Relaxed point defects in Ba2As2S5 (Pca21)

Each is one defect in a periodic cell, named by the atoms that it adds and removes. Nearby atoms may have rearranged, and its site needn't be the most stable one. Unless it was free, the lattice is the bulk crystal's, which may come from another functional.

Ba in place of one S atom (As16Ba17S39, charge -4), loosely relaxed in r2SCAN+rVV10:
72
Lattice="0 9.2544 0 0 0 11.9259 17.2683 0 0" pbc="T T T"
Ba 9.88 0.174 0.165
S 7.529 2.468 0.163
Ba 0.592 4.78 0.224
Ba 10.057 4.572 0.287
S 3.669 4.061 0.428
As 3.866 1.839 0.62
As 12.909 6.765 1.092
S 13.204 4.575 1.231
S 5.007 8.216 1.462
S 13.583 0.505 1.564
As 6.072 1.306 1.865
S 2.249 1.605 2.122
S 2.051 6.857 2.096
S 11.018 7.087 2.207
As 15.106 7.982 2.22
S 10.808 2.244 2.325
As 14.975 2.125 2.482
As 6.754 7.078 2.525
S 16.628 0.572 2.831
S 8.259 8.671 2.981
S 16.948 4.549 3.144
As 8.792 2.551 3.323
S 8.752 4.797 3.268
As 0.15 6.722 3.273
Ba 2.971 4.219 3.799
S 5.493 2.097 3.928
Ba 11.781 4.676 4.209
Ba 3.415 8.793 4.212
Ba 11.724 0.061 4.346
S 14.292 7.373 4.296
S 5.8 6.832 4.547
S 14.133 2.312 4.559
S 0.969 6.912 5.354
S 9.548 2.284 5.49
Ba 7.363 0.013 6.018
Ba 16.282 0.128 5.981
S 1.114 3.066 6.071
Ba 15.827 4.722 6.109
S 9.895 7.305 6.1
Ba 7.65 4.763 6.203
S 4.571 4.461 6.457
As 2.519 1.338 6.831
As 4.86 2.267 6.84
As 12.903 6.685 6.833
S 12.582 4.517 7.28
S 12.198 0.541 7.498
S 4.104 8.46 7.482
S 14.789 7.161 7.932
As 11.055 7.863 7.976
S 15.125 2.18 8.083
S 6.745 6.965 8.31
As 2.342 7.305 8.317
As 10.649 2.111 8.533
Ba 2.636 4.006 8.665
S 0.647 8.674 8.685
S 8.967 0.708 8.946
S 5.24 2.424 9.087
As 17.017 2.544 9.177
S 8.879 4.474 9.212
S 17.011 4.82 9.154
As 8.721 6.711 9.34
Ba 14.052 4.703 10.083
Ba 14.165 0.021 10.21
S 3.114 6.856 10.429
Ba 5.664 9.009 10.365
S 11.745 2.262 10.521
Ba 6.093 4.822 10.716
S 12.011 7.035 10.931
S 16.26 2.191 11.303
S 8.018 7.03 11.516
S 15.941 7.099 11.587
Ba 1.061 8.988 11.826

Ba in place of one S atom (As16Ba17S39, charge +1, atomic moments summing to 0.6 μB), loosely relaxed in r2SCAN+rVV10:
72
Lattice="0 9.2544 0 0 0 11.9259 17.2683 0 0" pbc="T T T"
S 15.916 7.231 0.038
Ba 9.854 -0.001 0.098
Ba 1.189 9.075 0.053
Ba 10.008 4.557 0.215
S 3.885 4.45 0.316
As 3.855 2.235 0.437
Ba 0.584 4.61 0.591
As 12.785 6.707 1.077
S 13.205 4.554 1.256
S 4.989 8.772 1.337
S 13.635 0.472 1.514
As 5.98 1.577 1.639
S 2.267 2.055 1.986
As 14.988 7.893 1.983
S 10.676 2.198 2.171
S 1.996 6.911 2.207
S 10.929 7.045 2.195
As 6.523 7.205 2.413
As 15.108 2.041 2.54
S 16.647 0.358 2.831
S 8.071 8.716 2.809
S 8.567 4.773 3.093
As 8.719 2.54 3.275
S 17.262 4.35 3.518
As 0.147 6.605 3.499
Ba 3.195 4.572 4.039
Ba 11.678 4.593 4.167
Ba 3.143 9.124 4.175
Ba 11.715 0.107 4.254
S 5.536 6.954 4.418
S 14.198 2.224 4.563
S 5.387 2.283 4.72
S 13.934 6.95 4.88
S 9.584 2.341 5.387
S 1.062 6.89 5.515
Ba 7.43 0.021 5.898
S 1.392 2.015 6.008
S 9.976 7.305 5.982
Ba 16.092 9.185 6.018
Ba 7.554 4.751 6.052
Ba 15.925 4.564 6.273
As 4.629 2.605 6.832
S 4.45 4.868 7.021
As 13.135 6.731 6.988
S 12.761 4.562 7.161
S 3.809 8.777 7.283
S 12.354 0.541 7.392
As 2.405 1.17 7.822
As 10.908 7.98 7.906
S 6.413 2.206 8.092
S 6.798 7.039 8.105
S 15.222 2.116 8.165
S 14.992 7.039 8.162
As 10.902 2.106 8.387
As 2.14 7.149 8.426
S 9.331 0.456 8.7
S 0.655 8.736 8.753
S 9.065 4.563 9.041
As 8.722 6.747 9.242
Ba 2.682 4.079 9.306
As 17.024 2.473 9.396
S 17.088 4.75 9.376
Ba 6.163 4.648 10.093
Ba 14.007 4.555 10.116
Ba 5.637 9.086 10.104
Ba 14.095 0.021 10.225
S 3.182 7.022 10.407
S 11.741 2.225 10.474
S 11.997 6.947 10.885
S 7.843 6.927 11.34
S 16.213 2.105 11.443
S 7.267 2.023 11.764

Ba in place of one S atom (As16Ba17S39, charge +3, atomic moments summing to 0.5 μB), loosely relaxed in r2SCAN+rVV10:
72
Lattice="0 9.2544 0 0 0 11.9259 17.2683 0 0" pbc="T T T"
S 7.435 2.016 0.008
S 16.02 7.346 0.023
Ba 9.921 9.206 0.051
Ba 1.357 9.251 0.142
Ba 10.018 4.559 0.214
Ba 0.635 4.69 0.454
As 4.16 2.932 0.971
As 12.813 6.737 1.093
S 13.221 4.583 1.261
S 4.875 8.94 1.443
S 13.696 0.506 1.528
As 6.552 1.428 1.983
As 15.088 7.947 1.968
S 10.719 2.182 2.143
S 2.365 2.402 2.103
S 2.101 6.887 2.197
S 10.939 7.052 2.222
As 6.209 7.26 2.35
As 15.143 2.089 2.528
S 7.88 8.852 2.675
S 16.726 0.423 2.839
S 8.539 4.74 3.08
As 8.814 2.559 3.247
S 17.235 4.403 3.446
As 0.207 6.62 3.471
Ba 11.72 4.595 4.137
Ba 3.165 4.672 4.222
Ba 3.059 9.186 4.194
Ba 11.777 0.105 4.254
S 5.491 7.042 4.448
S 14.212 2.234 4.548
S 5.324 2.204 4.81
S 13.921 6.95 4.858
S 9.581 2.283 5.345
S 1.054 6.86 5.558
S 9.969 7.296 5.938
S 1.337 2.056 6.049
Ba 7.458 9.228 5.973
Ba 16.024 9.176 6.001
Ba 7.706 4.757 6.132
Ba 15.803 4.574 6.21
As 4.743 2.534 6.936
S 4.704 4.79 6.99
As 13.105 6.752 6.967
S 12.686 4.59 7.143
S 12.301 0.514 7.409
S 3.78 8.831 7.426
As 2.258 1.242 7.9
As 10.882 7.951 7.892
S 15.15 2.106 8.146
S 6.563 2.151 8.099
S 6.726 7.029 8.186
S 14.945 7.07 8.157
As 10.855 2.087 8.406
As 2.321 7.328 8.399
S 9.31 0.413 8.727
Ba 2.365 4.234 8.671
S 0.728 8.877 8.77
S 8.945 4.521 9.14
S 16.862 4.816 9.347
As 8.641 6.716 9.33
As 16.935 2.534 9.364
Ba 13.887 4.536 10.1
Ba 14.092 0.038 10.248
Ba 6.023 4.549 10.206
Ba 5.715 9.138 10.253
S 3.157 6.885 10.443
S 11.705 2.204 10.479
S 3.517 2.329 10.829
S 12.003 6.965 10.901
S 16.254 2.125 11.43
S 7.79 6.891 11.436

Ba in place of one S atom (As16Ba17S39, charge -3, atomic moments summing to 0.6 μB), loosely relaxed in r2SCAN+rVV10:
72
Lattice="0 9.2544 0 0 0 11.9259 17.2683 0 0" pbc="T T T"
Ba 9.811 9.24 0.127
Ba 9.952 4.444 0.236
Ba 1.024 4.716 0.216
As 4.135 2.296 0.828
S 4.28 4.526 0.969
As 12.901 6.688 1.073
S 13.135 4.487 1.181
S 13.625 0.465 1.518
S 5.195 8.663 1.488
As 6.196 1.482 2.035
S 2.33 1.961 2.115
S 2.13 6.948 2.076
As 15.221 7.905 2.069
S 11.01 7.02 2.177
S 10.737 2.12 2.267
As 15.026 2.066 2.426
As 6.738 7.114 2.516
S 16.698 0.517 2.784
S 8.283 8.612 3.02
S 17.121 4.529 3.072
S 8.697 4.718 3.15
As 0.216 6.698 3.231
As 8.786 2.473 3.359
Ba 3.318 4.4 3.971
Ba 11.771 4.606 4.129
Ba 3.408 8.877 4.118
S 14.328 7.189 4.245
Ba 11.797 9.234 4.312
S 5.42 1.998 4.465
S 14.158 2.255 4.503
S 5.729 6.809 4.518
S 1.016 6.873 5.351
S 9.628 2.289 5.479
S 1.05 2.948 5.787
Ba 16.154 0.008 5.932
Ba 7.372 0.025 6.028
Ba 15.717 4.721 6.007
Ba 7.807 4.833 6.104
S 9.919 7.302 6.051
As 2.358 1.327 6.642
As 12.881 6.692 6.815
S 4.888 4.385 6.955
S 12.574 4.502 7.187
As 4.659 2.144 7.33
S 4.115 8.477 7.395
S 12.157 0.489 7.52
S 14.765 7.128 7.954
As 11.015 7.811 7.981
S 15.127 2.149 8.075
Ba 2.243 4.339 8.212
S 6.788 7.011 8.26
As 2.343 7.479 8.306
As 10.606 2.057 8.527
S 0.755 8.981 8.671
S 8.891 0.668 8.909
S 8.818 4.401 9.14
As 16.97 2.624 9.217
S 16.827 4.903 9.229
As 8.672 6.649 9.41
S 3.95 2.255 9.599
Ba 13.93 4.592 10.052
Ba 5.891 4.606 10.238
Ba 14.209 9.246 10.233
Ba 5.778 9.133 10.306
S 3.142 6.873 10.363
S 11.674 2.158 10.527
S 12.015 6.99 10.909
S 16.307 2.227 11.329
S 7.8 6.81 11.53
S 16.158 7.172 11.693
Ba 1.268 9.157 11.844
S 7.385 2.162 11.878

Ba in place of one As atom (As15Ba17S40, charge -1), loosely relaxed in r2SCAN+rVV10:
72
Lattice="0 9.2544 0 0 0 11.9259 17.2683 0 0" pbc="T T T"
Ba 9.928 4.562 0.135
Ba 1.387 4.683 0.153
As 4.167 2.479 1.011
As 12.783 6.746 0.998
S 13.09 4.572 1.188
S 4.555 4.611 1.288
S 13.59 0.507 1.4
S 5.009 8.773 1.44
As 6.444 1.32 1.911
As 15.069 7.957 1.913
S 2.265 2.145 2.098
S 10.665 2.214 2.138
S 10.899 7.072 2.121
S 2 7.022 2.163
As 15.029 2.103 2.375
As 6.433 7.159 2.392
S 16.601 0.447 2.722
S 7.995 8.823 2.76
S 17.165 4.441 3.103
S 8.565 4.778 3.111
As 0.068 6.643 3.21
As 8.744 2.573 3.27
Ba 3.047 4.584 4.091
Ba 11.65 4.63 4.128
Ba 11.681 0.11 4.216
Ba 3.085 9.175 4.209
S 14.119 2.275 4.425
S 5.528 6.973 4.427
S 5.297 2.317 4.79
S 13.849 6.978 4.807
S 0.805 6.923 5.337
S 9.553 2.329 5.373
S 1.272 1.984 5.925
S 9.871 7.342 5.94
Ba 15.985 0.036 5.99
Ba 7.289 0.057 5.986
Ba 15.876 4.561 6.054
Ba 7.424 4.707 6.095
As 4.499 2.554 6.934
As 13.07 6.747 6.935
S 4.408 4.8 6.996
S 12.728 4.578 7.119
S 3.818 8.907 7.221
S 12.308 0.516 7.375
As 2.161 1.147 7.87
As 10.809 7.967 7.88
S 6.382 2.26 8.093
S 15.193 2.293 8.106
Ba 2.147 6.515 8.115
S 6.675 7.045 8.119
S 14.944 7.061 8.063
As 10.886 2.12 8.358
S 9.3 0.473 8.692
S 0.446 9 8.657
S 8.794 4.5 9.088
As 17.135 2.611 9.229
S 17.139 4.872 9.226
As 8.578 6.699 9.246
Ba 14.159 4.619 10.119
Ba 14.274 0.12 10.153
Ba 5.643 4.672 10.201
Ba 5.482 9.115 10.153
S 11.767 2.258 10.418
S 3.414 2.317 10.792
S 3.349 6.903 10.785
S 12.028 6.993 10.794
S 16.381 2.311 11.338
S 7.785 6.937 11.35
Ba 1.336 9.188 11.823
S 7.368 1.943 11.88
S 15.987 7.294 11.908
Ba 9.898 9.246 11.923

As in place of one Ba atom (As17Ba15S40, charge +3), loosely relaxed in r2SCAN+rVV10:
72
Lattice="0 9.2544 0 0 0 11.9259 17.2683 0 0" pbc="T T T"
S 7.46 2 0.03
Ba 9.965 9.203 0.047
Ba 9.935 4.539 0.166
As 2.235 5.554 0.184
As 4.106 2.53 0.928
S 4.272 4.906 0.986
As 12.767 6.72 1.075
S 13.084 4.556 1.295
S 13.564 0.526 1.407
S 4.981 8.841 1.431
S 2.029 7.031 1.91
As 14.995 7.975 1.882
As 6.616 1.377 2.013
S 2.32 2.199 2.123
S 10.692 2.193 2.174
S 10.903 7.057 2.214
As 15.031 2.095 2.41
As 6.349 7.211 2.365
S 16.628 0.466 2.734
S 7.991 8.834 2.724
S 17.236 4.36 2.947
S 8.488 4.745 3.092
As 17.253 6.506 3.078
As 8.789 2.568 3.265
Ba 3.007 4.597 4.132
Ba 11.626 4.596 4.177
Ba 3.112 9.138 4.157
Ba 11.737 0.083 4.276
S 5.493 6.974 4.422
S 14.144 2.197 4.466
S 5.22 2.262 4.852
S 13.965 6.848 4.919
S 0.892 6.886 5.148
S 9.51 2.303 5.383
S 1.36 1.958 5.85
Ba 15.985 4.406 5.831
Ba 7.401 9.218 5.945
Ba 16.05 9.204 5.93
S 9.971 7.226 6.011
Ba 7.38 4.699 6.074
As 4.546 2.549 6.963
As 13.288 6.497 7.025
S 12.859 4.386 7.142
S 4.161 4.686 7.16
S 12.401 0.389 7.463
S 3.587 8.765 7.498
As 2.35 1.465 7.78
As 10.729 7.86 8.015
S 6.399 2.15 8.075
S 15.337 2.24 8.095
S 6.625 7.025 8.108
As 10.985 2.019 8.337
S 15.237 6.755 8.37
As 1.982 7.291 8.413
S 9.345 0.366 8.667
S 16.884 5.394 8.737
S 0.534 8.925 8.76
S 8.807 4.453 9.046
As 8.538 6.629 9.217
As 17.015 2.992 9.305
Ba 5.717 4.57 10.041
Ba 14.227 0.117 10.215
Ba 5.7 9.17 10.243
Ba 14.018 4.528 10.262
S 11.748 2.212 10.429
S 3.115 7.071 10.574
S 3.457 2.248 10.744
S 12.04 6.963 10.858
S 16.306 2.581 11.318
S 7.795 6.889 11.327
Ba 1.138 0.263 11.915
S 15.96 7.373 11.914

As in place of one Ba atom (As17Ba15S40, charge +1), loosely relaxed in r2SCAN+rVV10:
72
Lattice="0 9.2544 0 0 0 11.9259 17.2683 0 0" pbc="T T T"
Ba 9.882 4.538 0.13
Ba 1.342 4.724 0.057
S 16.065 7.665 0.096
As 0.621 0.131 0.826
As 4.048 2.428 0.937
As 12.771 6.699 0.972
S 13.168 4.569 1.19
S 4.308 4.614 1.291
S 13.497 0.637 1.367
S 4.978 8.708 1.457
As 6.428 1.28 1.928
S 1.706 7.487 1.904
As 14.785 8.039 1.894
S 2.103 2.02 2.021
S 10.961 7.084 2.137
S 10.649 2.22 2.155
As 14.993 2.258 2.306
As 6.405 7.11 2.408
S 16.651 0.632 2.717
S 7.967 8.799 2.754
S 0 4.561 2.997
S 8.558 4.794 3.138
As 8.727 2.586 3.28
As 17.239 6.751 3.272
Ba 3.03 4.511 4.221
Ba 11.641 4.628 4.176
Ba 3.149 9.127 4.219
Ba 11.699 0.129 4.264
S 14.274 2.243 4.398
S 5.494 6.925 4.451
S 13.91 6.955 4.849
S 5.251 2.24 4.854
S 1.001 6.896 5.272
S 9.534 2.326 5.382
S 1.302 1.885 5.949
S 9.921 7.283 5.953
Ba 16.092 9.127 6.046
Ba 7.357 9.246 5.989
Ba 16.055 4.518 6.094
Ba 7.32 4.652 6.125
As 4.504 2.456 7.015
As 13.144 6.687 6.977
S 12.865 4.496 7.103
S 4.188 4.63 7.176
S 12.329 0.481 7.388
S 3.688 8.684 7.378
As 2.199 1.192 7.921
As 10.813 7.924 7.904
S 6.391 2.146 8.133
S 15.313 2.151 8.094
S 6.624 7.019 8.133
S 15.023 7.003 8.128
As 10.894 2.095 8.334
As 2.265 7.053 8.361
S 9.324 0.426 8.684
S 0.698 8.724 8.739
S 8.759 4.466 9.08
S 0.075 4.69 9.096
As 8.538 6.665 9.235
As 17.218 2.478 9.279
Ba 14.222 4.526 10.04
Ba 14.188 0.132 10.13
Ba 5.607 4.596 10.168
Ba 5.43 9.114 10.215
S 11.751 2.266 10.407
S 3.162 6.855 10.374
S 3.346 2.324 10.752
S 12.085 6.965 10.8
S 7.761 6.915 11.345
S 16.378 2.285 11.395
S 7.336 1.926 11.905
Ba 9.867 9.241 11.923

As in place of one S atom (As33Ba32S79, charge -1), relaxed in r2SCAN+rVV10:
144
Lattice="0 9.2544 -11.9259 0 -9.2544 -11.9259 -17.2683 0 0" pbc="T T T"
S -12.304 -0.473 -22.43
S -3.679 0.503 -22.438
As -2.194 -1.3 -21.939
As -10.838 1.336 -21.948
S -9.293 -0.432 -21.134
S -0.666 0.465 -21.141
Ba -14.203 -0.096 -19.649
Ba -5.565 0.119 -19.646
S -11.759 -2.248 -19.412
S -3.128 2.278 -19.415
S -3.401 -2.275 -19.036
S -12.039 2.294 -19.037
S -16.379 -2.319 -18.498
S -7.732 2.349 -18.491
S -7.364 -1.939 -17.931
Ba -9.904 0.045 -17.908
Ba -1.276 -0.016 -17.91
S -16.004 1.963 -17.932
Ba -1.266 -4.704 -17.756
Ba -9.924 -4.542 -17.773
Ba -1.293 4.568 -17.764
Ba -9.926 4.704 -17.766
As -4.153 -2.52 -16.904
As -12.789 2.551 -16.903
S -13.057 -4.508 -16.752
S -4.444 -4.691 -16.741
S -4.45 4.57 -16.737
S -13.069 4.724 -16.749
S -13.599 -0.479 -16.477
S -4.96 0.508 -16.478
As -6.436 -1.299 -15.99
As -15.085 1.325 -15.986
S -10.636 -2.185 -15.765
S -2.274 -2.178 -15.779
S -10.907 2.205 -15.778
S -2.038 2.197 -15.773
As -15.02 -2.105 -15.512
As -6.385 2.122 -15.503
S -16.604 -0.449 -15.182
S -7.966 0.469 -15.175
S -8.54 -4.759 -14.779
S -17.195 -4.455 -14.759
S -8.535 4.455 -14.769
S -17.199 4.751 -14.784
As -0.091 -6.68 -14.616
As -8.723 -2.558 -14.637
As -0.129 2.564 -14.635
As -8.704 6.659 -14.622
Ba -11.666 -4.595 -13.768
Ba -3.021 -4.635 -13.766
Ba -3.03 4.619 -13.767
Ba -11.667 4.658 -13.757
Ba -11.696 -0.09 -13.691
Ba -3.075 0.112 -13.681
S -14.139 -2.254 -13.456
S -5.517 -6.981 -13.444
S -5.505 2.277 -13.447
S -14.137 6.961 -13.387
S -13.86 -6.949 -13.072
S -5.241 -2.281 -13.073
S -13.861 2.298 -13.085
S -5.226 6.978 -13.067
S -0.924 -6.899 -12.499
S -9.522 -2.317 -12.533
S -0.914 2.322 -12.522
S -9.505 6.918 -12.518
S -9.903 -7.286 -11.962
S -1.273 -1.943 -11.964
Ba -16.002 0.035 -11.958
S -9.902 1.965 -11.967
S -1.274 7.31 -11.955
Ba -7.361 -0.014 -11.939
Ba -7.362 9.236 -11.938
Ba -7.34 -4.679 -11.803
Ba -15.975 -4.569 -11.813
Ba -7.332 4.569 -11.797
Ba -15.972 4.703 -11.819
As -13.116 -6.708 -10.945
As -4.485 -2.517 -10.94
As -13.12 2.539 -10.945
As -4.48 6.733 -10.933
S -4.188 -4.689 -10.771
S -12.814 -4.538 -10.766
S -4.184 4.56 -10.769
S -12.807 4.704 -10.757
S -12.303 -0.493 -10.534
S -3.681 0.503 -10.509
As -2.191 -1.304 -10.018
As -10.834 1.313 -10.028
S -14.991 -7.059 -9.812
S -6.614 -7.036 -9.802
S -15.271 -2.208 -9.824
S -6.364 -2.177 -9.808
S -15.013 2.215 -9.84
S -6.62 2.214 -9.795
S -15.259 7.061 -9.806
S -6.36 7.076 -9.805
As -10.861 -2.108 -9.574
As -2.248 -7.136 -9.55
As -2.25 2.109 -9.542
As -10.874 7.17 -9.537
S -9.297 -0.439 -9.213
S -0.668 0.45 -9.215
S -0.091 -4.79 -8.828
S -8.707 -4.46 -8.816
S -0.103 4.499 -8.836
S -8.708 4.793 -8.818
As -8.527 -6.663 -8.672
As -17.183 -2.586 -8.693
As -8.539 2.588 -8.673
As -17.171 6.696 -8.683
Ba -14.238 -4.599 -7.806
Ba -5.596 -4.622 -7.801
Ba -14.24 -0.074 -7.752
Ba -14.258 4.631 -7.794
Ba -5.602 4.625 -7.8
Ba -5.569 0.115 -7.713
S -11.756 -2.276 -7.537
S -3.127 2.274 -7.488
S -3.392 -2.265 -7.107
S -12.014 2.328 -7.136
S -16.391 -2.331 -6.596
S -7.752 2.332 -6.567
S -16.001 2.034 -6.077
S -7.38 -1.933 -5.996
Ba -9.97 0.034 -5.965
Ba -1.226 0.009 -5.957
As -4.146 -2.511 -4.976
As -12.773 2.564 -4.996
As -13.43 -0.558 -4.641
S -4.966 0.509 -4.548
As -14.955 1.275 -4.155
As -6.445 -1.301 -4.056
S -10.613 -2.206 -3.815
S -2.266 -2.177 -3.848
S -10.897 2.245 -3.846
S -2.026 2.222 -3.825
As -15.013 -2.112 -3.565
As -6.394 2.112 -3.573
S -16.579 -0.425 -3.255
S -7.975 0.457 -3.245
Ba -11.706 -0.105 -1.759
Ba -3.054 0.124 -1.755
Ba -15.994 0.034 -0.053
